Relaxed structures: amorphous Sb22Ge15Se50Te13

A learned potential made each cell by melting and quenching, and DFT then relaxed it at 0 K.

A cell of the glass, with its volume free (15 Ge, 22 Sb, 50 Se and 13 Te atoms), relaxed in r2SCAN+rVV10:
100
Lattice="14.6761 0 0 0 14.6761 0 0 0 14.6761" pbc="T T T"
Se 10.994 0.758 0.014
Se 14.267 4.952 0.165
Sb 1.103 9.691 0.378
Sb 6.705 7.664 0.665
Se 6.181 3.129 0.826
Sb 3.246 7.247 0.781
Se 10.241 4.521 0.901
Se 14.186 13.671 1.143
Se 2.438 2.211 1.204
Ge 9.072 10.395 1.305
Ge 11.814 13.609 1.34
Se 5.086 14.129 1.496
Se 4.811 9.242 1.702
Ge 10.835 2.401 1.75
Te 13.521 9.257 1.843
Ge 4.548 1.692 2.033
Se 4.5 5.656 2.42
Se 9.357 8.395 2.639
Se 7.989 12.028 2.592
Se 12.97 2.327 2.842
Sb 14.105 4.716 2.815
Ge 7.232 3.151 3.029
Se 9.011 1.533 3.071
Se 2.027 11.619 3.128
Se 11.884 6.004 3.262
Ge 0.259 13.226 3.378
Se 1.752 7.445 3.516
Se 7.904 5.234 3.759
Te 11.239 13.97 3.874
Se 5.391 2.154 4.211
Sb 4.27 7.676 4.202
Sb 0.521 9.671 4.231
Se 0.867 0.58 4.39
Sb 7.786 8.865 4.758
Sb 9.263 11.315 4.78
Te 13.042 12.077 4.765
Te 5.276 11.842 4.914
Te 12.54 7.629 5.121
Ge 3.047 14.593 5.451
Se 10.792 3.792 5.724
Se 14.513 4.139 5.905
Sb 12.844 2.11 6.023
Ge 7.09 5.476 6.163
Te 7.472 12.894 6.237
Se 4.471 5.77 6.253
Se 2.664 9.334 6.346
Se 9.388 8.021 6.688
Se 2.994 1.953 6.974
Te 6.905 2.9 7.1
Sb 12.986 5.753 7.247
Se 2.001 13.086 7.192
Sb 3.944 11.371 7.343
Ge 9.458 2.772 7.388
Se 10.088 0.424 7.461
Se 0.575 7.032 7.748
Se 13.226 9.826 7.702
Sb 4.864 7.879 7.847
Se 13.414 13.468 8.404
Te 7.726 7.27 8.578
Se 13.193 2.394 8.674
Sb 2.36 4.897 8.792
Te 5.619 14.385 8.848
Se 9.887 11.461 8.923
Ge 12.267 11.522 9.045
Ge 11.904 0.478 9.063
Sb 2.887 0.611 9.14
Se 9.983 3.76 9.488
Sb 14.293 8.553 9.737
Se 1.558 10.295 9.732
Se 3.818 6.798 9.927
Se 11.049 7.702 9.865
Se 3.924 3.045 10.155
Sb 7.566 4.397 10.281
Te 6.027 10.054 10.504
Sb 8.735 0.523 10.725
Se 0.682 4.82 10.759
Ge 5.725 12.674 10.79
Sb 10.184 9.945 11.021
Se 11.239 0.122 11.281
Se 12.618 10.913 11.319
Ge 10.534 6.493 11.848
Se 3.669 12.712 11.927
Se 11.841 4.518 11.972
Ge 1.964 9.915 12.02
Se 8.185 6.283 12.06
Sb 2.43 3.589 12.282
Se 1.159 1.372 12.407
Te 7.842 13.052 12.359
Te 8.328 2.599 12.554
Se 4.861 1.301 12.866
Sb 4.466 10.251 12.892
Se 0.83 8.027 12.964
Se 0.859 11.637 13.339
Se 4.992 7.244 13.367
Se 11.301 7.545 13.863
Sb 2.829 0.188 14.131
Se 7.837 9.678 14.094
Ge 12.07 5.295 14.195
Sb 6.865 0.66 14.387
Te 11.049 11.482 14.674

A cell of the glass, with its volume free (15 Ge, 22 Sb, 50 Se and 13 Te atoms), relaxed in r2SCAN+rVV10:
100
Lattice="14.7075 0 0 0 14.7075 0 0 0 14.7075" pbc="T T T"
Se 7.367 2.353 0.029
Se 3.216 2.724 0.406
Se 0.019 5.043 0.449
Te 5.373 10.012 0.4
Ge 13.375 3.039 0.637
Se 9.025 8.026 0.561
Sb 1.823 0.484 0.692
Ge 13.999 10.462 0.845
Se 1.488 11.882 0.909
Te 10.919 3.934 1.032
Se 2.954 6.495 1.429
Ge 1.986 4.291 1.682
Ge 7.096 8.627 1.866
Se 7.976 13.966 1.951
Sb 10.283 9.664 2.13
Sb 12.847 6.399 2.204
Sb 5.381 0.014 2.371
Se 14.285 1.798 2.358
Se 6.55 6.327 2.366
Te 0.372 8.345 2.845
Sb 3.147 10.374 2.811
Se 2.483 0.129 3.193
Ge 4.41 6.571 3.339
Se 5.204 12.178 3.317
Ge 10.241 2.859 3.357
Se 7.9 3.209 3.43
Se 8.043 9.973 3.552
Se 10.989 0.583 3.668
Sb 0.173 12.989 3.716
Se 11.211 7.966 3.976
Sb 1.794 3.376 4.186
Se 12.491 11.471 4.265
Ge 13.205 9.293 4.447
Se 4.345 8.591 4.566
Se 3.973 4.768 4.86
Se 1.725 11.27 4.921
Se 14.544 4.933 4.966
Se 5.842 0.546 5.101
Sb 12.83 1.471 5.386
Sb 1.246 7.093 5.384
Te 10.928 4.24 5.469
Se 7.62 6.62 5.516
Sb 4.208 13.236 5.554
Se 9.019 12.654 5.674
Sb 8.101 4.093 5.935
Sb 8.675 0.471 5.966
Se 14.405 14.198 5.971
Se 14.053 8.475 6.497
Se 5.47 11.41 6.979
Ge 7.52 12.423 7.539
Te 11.167 0.983 7.715
Te 2.829 2.111 7.731
Sb 8.052 7.616 7.886
Se 12.502 5.692 8.33
Te 5.249 7.609 8.253
Se 2.072 12.933 8.27
Se 7.505 14.668 8.29
Te 11.928 13.127 8.48
Se 1.479 5.781 8.556
Te 11.625 9.419 8.814
Te 5.632 2.776 9.102
Se 8.658 5.353 9.085
Se 1.708 9.291 9.143
Ge 1.401 3.535 9.358
Se 8.335 11.189 9.382
Se 14.015 2.452 9.568
Ge 14.22 6.606 9.722
Sb 2.343 0.176 9.979
Ge 10.825 5.868 9.973
Ge 2.524 11.341 9.976
Sb 14.09 9.243 10.394
Sb 9.774 13.173 10.353
Se 4.75 14.141 10.36
Sb 4.363 4.905 10.542
Ge 5.106 8.678 10.628
Se 4.798 11.038 10.697
Se 7.749 2.272 10.764
Se 10.874 8.125 10.894
Se 10.972 3.936 11.421
Se 2.441 3.367 11.472
Ge 13.32 3.593 11.557
Se 11.034 11.451 11.843
Se 1.239 12.215 11.758
Se 14.289 5.703 11.926
Se 7.069 8.215 11.878
Se 3.419 7.708 12.063
Sb 5.532 0.837 12.43
Sb 7.864 3.983 12.68
Se 7.3 13.649 12.777
Se 5.317 4.4 12.908
Se 13.693 1.933 13.232
Sb 2.55 10.668 13.522
Te 0.419 8.805 13.71
Sb 5.41 7.416 13.769
Se 10.621 0.242 14.014
Sb 10.723 12.349 14.27
Te 4.166 13.838 14.376
Ge 8.329 0.187 14.535
Te 12.124 7.812 14.648
Se 13.225 12.628 14.655

A cell of the glass, with its volume free (15 Ge, 22 Sb, 50 Se and 13 Te atoms), relaxed in r2SCAN+rVV10:
100
Lattice="14.675 0 0 0 14.675 0 0 0 14.675" pbc="T T T"
Se 10.545 9.236 0.05
Se 1.764 2.862 0.422
Se 5.202 11.752 0.481
Ge 11.857 7.239 0.676
Se 2.355 9.523 1.115
Se 11.787 3.94 1.166
Ge 8.49 13.839 1.198
Se 6.068 7.991 1.267
Sb 4.121 2.292 1.361
Se 10.312 0.657 1.572
Ge 9.577 4.718 1.678
Sb 1.141 7.07 1.734
Ge 1.05 13.567 2.134
Se 4.707 4.728 2.153
Se 9.041 11.782 2.23
Se 9.879 6.949 2.32
Se 13.578 8.264 2.394
Sb 12.017 13.518 2.464
Se 6.649 14.55 2.5
Te 14.042 0.813 2.559
Se 0.032 11.584 3.057
Se 3.144 13.411 3.274
Se 8.729 3.305 3.403
Te 3.022 9.09 3.573
Se 14.488 4.946 3.81
Se 2.269 2.475 4.131
Se 5.771 11.199 4.133
Se 10.932 9.586 4.179
Sb 7.753 12.903 4.248
Ge 3.967 4.124 4.3
Sb 12.722 6.682 4.563
Se 6.711 6.797 4.64
Sb 1.921 11.745 4.869
Ge 7.533 4.562 5.015
Se 11.272 13.173 5.028
Te 12.05 2.502 5.105
Se 5.742 3.047 5.498
Se 3.056 5.877 5.612
Se 14.469 8.319 5.716
Sb 12.859 10.689 5.702
Sb 3.185 0.727 5.988
Sb 9.594 8.492 6.127
Sb 14.467 3.57 6.167
Te 0.713 14.224 6.343
Ge 5.084 6.867 6.415
Ge 5.988 10.699 6.417
Sb 11.839 0.335 6.831
Se 4.272 9.078 6.915
Se 8.851 4.428 6.981
Se 8.245 10.543 7.053
Se 9.249 0.537 7.203
Te 12.658 5.41 7.397
Se 5.358 12.762 7.564
Te 11.38 9.729 7.93
Se 3.187 2.197 8.131
Te 0.557 10.714 8.144
Sb 14.071 7.899 8.305
Sb 6.754 3.771 8.438
Se 5.723 6.209 8.592
Te 2.008 6.778 8.643
Se 14.191 2.477 9.04
Ge 1.496 0.78 9.249
Ge 9.062 0.057 9.502
Ge 6.435 13.056 9.714
Se 12.018 12.629 9.781
Sb 9.918 5.472 9.878
Se 6.812 0.731 9.986
Se 8.714 12.412 10.036
Ge 13.82 11.15 10.242
Te 9.306 8.237 10.252
Se 10.671 1.291 10.75
Se 7.997 3.997 10.732
Sb 14.236 4.357 10.85
Te 2.509 8.455 10.773
Sb 6.559 8.712 10.787
Sb 13.035 0.101 10.985
Te 2.557 4.369 11.16
Se 13.002 9.193 11.335
Se 0.837 12.313 11.419
Se 4.948 12.398 11.441
Se 2.034 0.724 11.73
Te 11.336 5.865 12.305
Se 6.071 6.657 12.27
Se 7.731 10.087 12.738
Se 13.707 2.632 12.761
Sb 2.7 6.597 12.916
Ge 2.831 2.51 12.996
Sb 11.698 10.769 13.059
Ge 6.508 12.096 13.23
Sb 11.211 3.256 13.393
Se 8.153 13.806 13.515
Se 12.628 14.098 13.518
Se 5.12 2.503 13.61
Ge 14.578 12.751 13.557
Te 0.02 6.571 13.791
Sb 7.862 7.16 14.169
Sb 4.647 9.328 14.305
Se 8.008 4.522 14.589
Se 13.782 10.819 14.625
Se 1.903 13.397 14.609

A cell of the glass, with its volume free (15 Ge, 22 Sb, 50 Se and 13 Te atoms), relaxed in r2SCAN+rVV10:
100
Lattice="14.7491 0 0 0 14.7491 0 0 0 14.7491" pbc="T T T"
Se 3.5 11.764 0.035
Se 5.608 6.197 0.353
Te 6.61 14.146 0.513
Se 11.932 7.395 0.603
Ge 5.032 10.017 0.597
Se 0.517 9.771 0.651
Sb 11.789 1.308 0.784
Ge 7.53 10.202 1.001
Te 8.702 12.571 1.206
Se 0.804 5.783 1.378
Se 9.241 5.569 1.665
Sb 6.86 4.404 1.754
Ge 13.471 8.766 1.752
Se 0.252 14.483 1.826
Se 13.218 3.16 1.917
Se 3.956 8.539 2.129
Se 11.996 10.62 2.213
Se 9.843 1.698 2.527
Sb 1.844 12.646 2.744
Te 3.526 3.423 2.948
Se 8.226 9.352 3.138
Ge 8.537 6.995 3.402
Se 5.121 11.719 3.371
Sb 12.721 13.972 3.532
Sb 2.134 5.809 3.633
Sb 1.31 1.565 3.707
Se 3.273 14.553 3.743
Sb 11.435 3.307 3.82
Se 6.335 5.97 3.886
Se 14.045 8.118 3.95
Sb 5.121 9.359 4.405
Sb 12.56 10.223 4.685
Se 0.061 4.688 4.77
Ge 7.152 12.27 4.783
Te 10.414 12.668 4.782
Te 14.632 12.364 4.965
Se 10.156 7.241 5.087
Te 12.84 1.368 5.393
Se 6.727 14.557 5.687
Se 2.867 9.763 5.759
Sb 4.402 2.614 5.991
Ge 6.491 4.515 5.997
Se 8.714 3.641 6.082
Se 1.75 1.453 6.473
Se 6.532 10.789 6.751
Se 3.32 4.798 6.922
Sb 0.907 3.824 7.096
Sb 9.377 5.904 7.241
Ge 4.231 10.969 7.263
Ge 10.873 12.816 7.331
Se 3.384 13.176 7.374
Te 6.628 6.584 7.59
Se 10.366 10.509 7.688
Ge 5.496 14.264 7.654
Se 13.088 13.304 8.04
Se 12.558 6.159 8.12
Sb 13.718 8.673 8.184
Se 0.765 11.091 8.323
Se 5.157 1.706 8.477
Te 9.562 14.664 8.54
Sb 12.168 0.889 8.853
Se 1.093 7.439 9.045
Se 4.343 9.744 9.352
Se 10.287 3.588 9.47
Se 6.53 13.147 9.496
Ge 2.002 9.557 9.574
Ge 10.671 10.105 10.001
Ge 11.975 5.171 10.189
Sb 7.778 3.66 10.316
Se 8.99 8.46 10.382
Se 12.866 9.355 10.53
Te 1.633 14.443 10.513
Se 13.832 3.764 10.685
Sb 14.583 12.234 10.936
Te 2.971 3.216 10.957
Sb 5.827 0.334 11.151
Se 12.281 0.12 11.369
Se 8.184 1.391 11.478
Te 3.838 5.749 11.59
Se 10.237 11.787 11.559
Se 1.498 10.261 11.832
Sb 8.058 10.309 11.991
Se 11.384 6.449 12.056
Ge 12.821 2.249 12.215
Sb 3.97 11.536 12.215
Se 8.081 5.332 12.312
Se 0.253 7.079 12.659
Te 5.061 8.99 12.863
Se 6.568 13.152 12.895
Ge 1.005 0.021 13.013
Ge 5.875 4.991 13.071
Te 10.761 3.079 13.572
Se 14.686 12.818 13.645
Se 5.599 2.721 13.731
Se 14.585 1.993 13.811
Sb 2.964 3.005 13.803
Sb 13.194 5.657 13.829
Se 8.769 8.991 14.143
Se 3.053 0.427 14.176
Sb 1.847 7.64 14.616

A cell of the glass, with its volume free (15 Ge, 22 Sb, 50 Se and 13 Te atoms), relaxed in r2SCAN+rVV10:
100
Lattice="14.69 0 0 0 14.69 0 0 0 14.69" pbc="T T T"
Se 11.995 10.542 0.207
Se 7.005 1.229 0.287
Se 3.509 14.167 0.287
Sb 11.853 13.869 0.414
Se 4.347 9.497 0.616
Se 11.076 7.163 0.71
Sb 3.712 3.328 1.101
Se 1.32 4.407 1.174
Se 11.105 1.486 1.35
Sb 2.874 7.523 1.425
Se 9.792 12.732 1.734
Ge 11.056 9.119 1.989
Ge 10.373 5.085 2.113
Se 0.891 9.29 2.112
Te 13.932 13.175 2.231
Se 7.91 3.171 2.675
Se 6.787 6.7 2.68
Sb 7.625 0.533 2.773
Se 12.717 4.464 2.823
Sb 4.755 10.812 2.832
Ge 12.714 2.133 2.937
Se 8.888 9.673 2.864
Se 2.578 12.207 3.02
Te 0.533 1.253 3.097
Sb 13.97 7.341 3.077
Se 5.156 14.565 3.278
Se 4.033 4.297 3.535
Ge 6.357 4.609 3.721
Se 12.421 9.27 3.906
Ge 8.483 7.588 4.064
Se 10.314 6.174 4.376
Se 3.917 8.894 4.41
Se 0.798 3.437 4.583
Sb 1.554 9.873 4.63
Se 12.082 1.317 5.11
Se 6.966 11.751 5.169
Te 0.76 7.112 5.384
Ge 5.628 13.77 5.513
Sb 1.835 14.056 5.597
Te 10.755 12.109 5.761
Te 3.647 1.577 5.921
Se 7.031 4.291 5.972
Ge 13.912 2.576 6.091
Se 7.582 8.392 6.131
Se 7.494 0.389 6.354
Ge 8.44 12.879 6.608
Sb 10.528 3.534 6.806
Se 12.909 4.493 7.017
Te 3.87 12.651 7.121
Se 4.053 6.632 7.223
Sb 6.67 6.354 7.465
Se 11.791 8.46 7.605
Te 0.134 0.654 7.693
Ge 11.381 10.798 7.88
Se 13.367 12.004 8.324
Se 10.384 1.378 8.418
Se 1.728 10.339 8.533
Sb 2.892 1.661 8.629
Se 1.638 3.954 8.598
Se 9.931 5.319 8.725
Ge 3.725 5.011 8.935
Te 5.778 9.723 8.921
Se 5.256 3.223 8.993
Se 8.235 12.884 8.975
Ge 12.92 8.447 9.7
Ge 14.373 10.422 9.764
Te 9.686 10.978 9.913
Sb 8.475 3.657 10.056
Sb 3.311 8.929 10.101
Se 13.367 3.161 10.223
Te 14.499 6.519 10.264
Sb 7.909 7.96 10.304
Ge 11.608 1.606 10.453
Se 3.9 5.953 11.128
Se 12.599 14.25 11.091
Sb 12.184 5.149 11.425
Se 11.24 8.533 11.425
Sb 0.187 0.854 11.564
Se 7.718 5.617 11.644
Sb 6.142 11.076 11.59
Se 1.988 13.544 11.585
Se 5.716 14.61 11.652
Sb 5.248 3.946 12.073
Se 3.67 10.567 12.091
Te 10.062 2.69 12.24
Te 14.533 10.886 12.304
Se 2.924 2.503 12.472
Se 7.192 8.863 12.591
Ge 3.6 0.244 12.739
Se 9.18 13.414 12.675
Sb 1.046 5.147 13.389
Sb 13.047 8.622 13.422
Ge 7.068 14.059 13.559
Se 13.176 4.841 13.809
Se 1.563 7.677 13.824
Se 14.562 0.735 14.163
Sb 9.004 11.339 14.355
Se 6.364 11.98 14.503
Te 5.105 5.431 14.565
Sb 1.1 13.138 14.555

A cell of the glass, with its volume free (15 Ge, 22 Sb, 50 Se and 13 Te atoms), relaxed in r2SCAN+rVV10:
100
Lattice="14.7348 0 0 0 14.7348 0 0 0 14.7348" pbc="T T T"
Ge 7.494 12.769 0.083
Ge 7.545 1.311 0.24
Sb 3.516 1.914 0.194
Se 2.568 12.284 0.155
Ge 11.964 12.56 0.296
Se 10.721 3.423 0.562
Se 7.816 8.315 0.632
Sb 9.834 6.024 0.694
Ge 3.706 8.474 0.895
Se 1.371 8.605 1.141
Se 6.029 14.418 1.127
Se 13.783 11.148 1.212
Se 7.545 5.007 1.483
Sb 9.816 9.721 1.577
Ge 8.734 2.947 1.668
Sb 0.679 13.39 1.664
Sb 14.534 5.808 1.877
Se 4.558 6.62 2.082
Se 4.759 10.25 2.058
Se 8.226 11.748 2.113
Se 2.2 1.096 2.403
Se 12.831 7.743 2.43
Te 10.865 13.245 2.634
Sb 6.372 8.361 2.911
Se 13.141 3.974 3.138
Te 5.184 3.007 3.433
Sb 10.843 6.37 3.476
Sb 4.266 0.352 3.846
Te 13.024 14.725 3.761
Se 9.308 2.804 3.999
Se 1.314 6.01 4.031
Te 1.73 12.196 4.098
Te 9.61 8.771 4.318
Sb 0.485 9.621 4.512
Te 8.295 14.547 4.692
Se 12.921 10.773 4.924
Ge 14.219 4.907 5.056
Se 7.358 5.764 5.293
Sb 7.086 3.161 5.518
Se 4.186 7.979 5.591
Se 8.164 12.168 5.627
Sb 14.024 12.951 5.805
Se 2.825 0.824 5.945
Sb 10.576 0.648 6.139
Se 4.356 11.881 6.341
Se 12.772 6.159 6.439
Se 14.717 3.083 6.467
Ge 5.475 6.325 6.635
Se 0.862 9.966 7.07
Se 11.378 13.025 7.07
Te 4.33 4.013 7.222
Ge 6.512 12.305 7.283
Ge 3.806 13.96 7.386
Sb 12.565 3.744 7.757
Sb 3.083 8.905 7.914
Se 6.007 14.478 8.188
Te 1.835 6.372 8.41
Se 9.502 0.804 8.597
Se 13.513 1.054 8.669
Se 7.089 10.537 8.745
Se 1.968 14.033 8.831
Se 6.109 6.989 8.863
Te 11.48 9.572 8.864
Se 9.901 5.972 8.973
Ge 11.609 14.543 9.001
Ge 5.557 4.741 9.424
Se 7.374 3.191 9.457
Se 13.926 4.593 9.868
Sb 9.38 11.19 9.924
Sb 14.628 7.62 10.044
Ge 10.489 7.762 10.419
Se 1.569 9.628 10.544
Se 4.237 11.39 10.464
Ge 8.937 4.529 10.608
Ge 2.755 13.192 10.906
Se 11.728 13.491 11.09
Sb 3.135 7.544 11.329
Sb 6.152 12.947 11.333
Se 10.631 3.057 11.394
Se 4.26 4.572 11.386
Te 8.516 9.017 11.546
Se 0.506 12.614 11.606
Sb 13.878 0.129 11.711
Ge 12.381 4.638 11.685
Se 4.269 14.661 11.992
Se 11.833 6.901 12.244
Se 8.027 5.91 12.311
Se 0.884 6.777 12.414
Sb 1.258 3.755 12.55
Se 6.435 2.461 13.198
Se 1.546 1.224 13.436
Se 4.537 8.386 13.394
Te 10.578 11.07 13.448
Se 6.222 11.375 13.444
Se 13.552 3.739 13.551
Sb 5.89 4.989 13.584
Te 9.088 14.422 13.63
Sb 0.855 10.525 14.073
Te 13.032 0.112 14.455
Se 2.684 4.426 14.681
